Relaxed structures from a DFT study of CH3 adsorbed on Hf/N-terminated HfN(100)

They can include metastable forms and reference structures, such as a clean host or a free molecule. Learned potentials proposed many of the starting structures, and made any amorphous part.

A slab (CH3Hf40N40), relaxed in rev-vdW-DF2 with the first 40 atoms held:
84
Lattice="10.1277 0 0 0 10.1277 0 0 0 22.5" pbc="T T F"
N 0.01 0 6
Hf 5.074 0 6
N 3.048 1.013 6
Hf 8.112 1.013 6
Hf 1.023 2.026 6
N 6.087 2.026 6
Hf 4.061 3.038 6
N 9.125 3.038 6
N 2.035 4.051 6
Hf 7.099 4.051 6
Hf 0.01 5.064 6
N 5.074 5.064 6
Hf 3.048 6.077 6
N 8.112 6.077 6
N 1.023 7.089 6
Hf 6.087 7.089 6
N 4.061 8.102 6
Hf 9.125 8.102 6
Hf 2.035 9.115 6
N 7.099 9.115 6
Hf 0.01 0 8.265
N 5.074 0 8.265
Hf 3.048 1.013 8.265
N 8.112 1.013 8.265
N 1.023 2.026 8.265
Hf 6.087 2.026 8.265
N 4.061 3.038 8.265
Hf 9.125 3.038 8.265
Hf 2.035 4.051 8.265
N 7.099 4.051 8.265
N 0.01 5.064 8.265
Hf 5.074 5.064 8.265
N 3.048 6.077 8.265
Hf 8.112 6.077 8.265
Hf 1.023 7.089 8.265
N 6.087 7.089 8.265
Hf 4.061 8.102 8.265
N 9.125 8.102 8.265
N 2.035 9.115 8.265
Hf 7.099 9.115 8.265
N 3.048 1.013 10.549
Hf 8.112 1.013 10.531
Hf 1.024 2.03 10.53
Hf 4.065 3.037 10.53
Hf 7.114 4.078 10.53
Hf 10.111 5.079 10.53
Hf 3.049 6.077 10.531
Hf 6.114 7.075 10.531
Hf 9.111 8.076 10.531
Hf 2.032 9.116 10.529
Hf 5.073 10.124 10.529
N 6.092 2.033 10.557
N 9.125 3.04 10.557
N 2.028 4.056 10.558
N 5.076 5.064 10.558
N 8.112 6.077 10.563
N 1.021 7.089 10.557
N 4.069 8.097 10.558
N 7.1 9.114 10.558
N 0.005 10.12 10.558
Hf 0.014 0.004 12.707
Hf 3.048 1.013 12.71
Hf 6.083 2.022 12.707
Hf 9.127 3.031 12.711
Hf 2.04 4.048 12.707
Hf 5.067 5.062 12.711
Hf 1.03 7.092 12.711
Hf 4.057 8.106 12.707
Hf 7.098 9.122 12.712
N 7.096 4.047 12.822
N 0.015 5.061 12.821
N 6.083 7.093 12.822
N 9.128 8.106 12.821
N 8.112 1.013 12.853
N 1.024 2.029 12.854
N 4.065 3.038 12.854
N 3.048 6.077 12.852
N 2.032 9.116 12.854
N 5.073 10.124 12.854
Hf 8.113 6.075 12.986
C 8.131 6.035 15.271
H 8.443 5.052 15.672
H 7.138 6.245 15.711
H 8.825 6.778 15.707

A slab (CH3Hf40N40), relaxed in rev-vdW-DF2 with the first 40 atoms held:
84
Lattice="10.1277 0 0 0 10.1277 0 0 0 22.5" pbc="T T F"
N 0.01 0 6
Hf 5.074 0 6
N 3.048 1.013 6
Hf 8.112 1.013 6
Hf 1.023 2.026 6
N 6.087 2.026 6
Hf 4.061 3.038 6
N 9.125 3.038 6
N 2.035 4.051 6
Hf 7.099 4.051 6
Hf 0.01 5.064 6
N 5.074 5.064 6
Hf 3.048 6.077 6
N 8.112 6.077 6
N 1.023 7.089 6
Hf 6.087 7.089 6
N 4.061 8.102 6
Hf 9.125 8.102 6
Hf 2.035 9.115 6
N 7.099 9.115 6
Hf 0.01 0 8.265
N 5.074 0 8.265
Hf 3.048 1.013 8.265
N 8.112 1.013 8.265
N 1.023 2.026 8.265
Hf 6.087 2.026 8.265
N 4.061 3.038 8.265
Hf 9.125 3.038 8.265
Hf 2.035 4.051 8.265
N 7.099 4.051 8.265
N 0.01 5.064 8.265
Hf 5.074 5.064 8.265
N 3.048 6.077 8.265
Hf 8.112 6.077 8.265
Hf 1.023 7.089 8.265
N 6.087 7.089 8.265
Hf 4.061 8.102 8.265
N 9.125 8.102 8.265
N 2.035 9.115 8.265
Hf 7.099 9.115 8.265
N 3.069 1.005 10.533
Hf 8.142 1.019 10.541
Hf 1.023 2.026 10.481
Hf 4.031 3.032 10.541
N 9.104 3.046 10.532
N 2.043 4.072 10.532
Hf 7.109 4.053 10.532
Hf 0.016 5.034 10.541
Hf 3.05 6.068 10.531
Hf 6.087 7.089 10.531
Hf 9.123 8.111 10.531
Hf 2.029 9.145 10.541
N 0.002 10.107 10.532
Hf 5.065 10.126 10.531
N 6.087 2.026 10.564
N 5.074 5.053 10.567
N 8.123 6.076 10.567
N 1.023 7.089 10.563
N 4.05 8.102 10.567
N 7.099 9.126 10.566
Hf 0.034 0.049 12.743
Hf 3 1.037 12.744
Hf 6.087 2.026 12.712
Hf 9.179 3.012 12.744
Hf 2.009 4 12.743
Hf 5.059 5.058 12.716
Hf 8.118 6.063 12.716
Hf 1.023 7.091 12.712
Hf 4.054 8.117 12.716
Hf 7.113 9.121 12.716
N 5.056 0.007 12.82
N 7.117 4.045 12.821
N 3.042 6.059 12.821
N 9.132 8.12 12.82
N 8.105 1.009 12.862
N 4.069 3.043 12.863
N 0.006 5.072 12.861
N 6.087 7.09 12.852
N 2.039 9.108 12.864
N 1.018 2.031 13.7
C 0.974 2.082 15.199
H 10.114 2.412 15.586
H 1.722 2.783 15.625
H 1.174 1.095 15.665
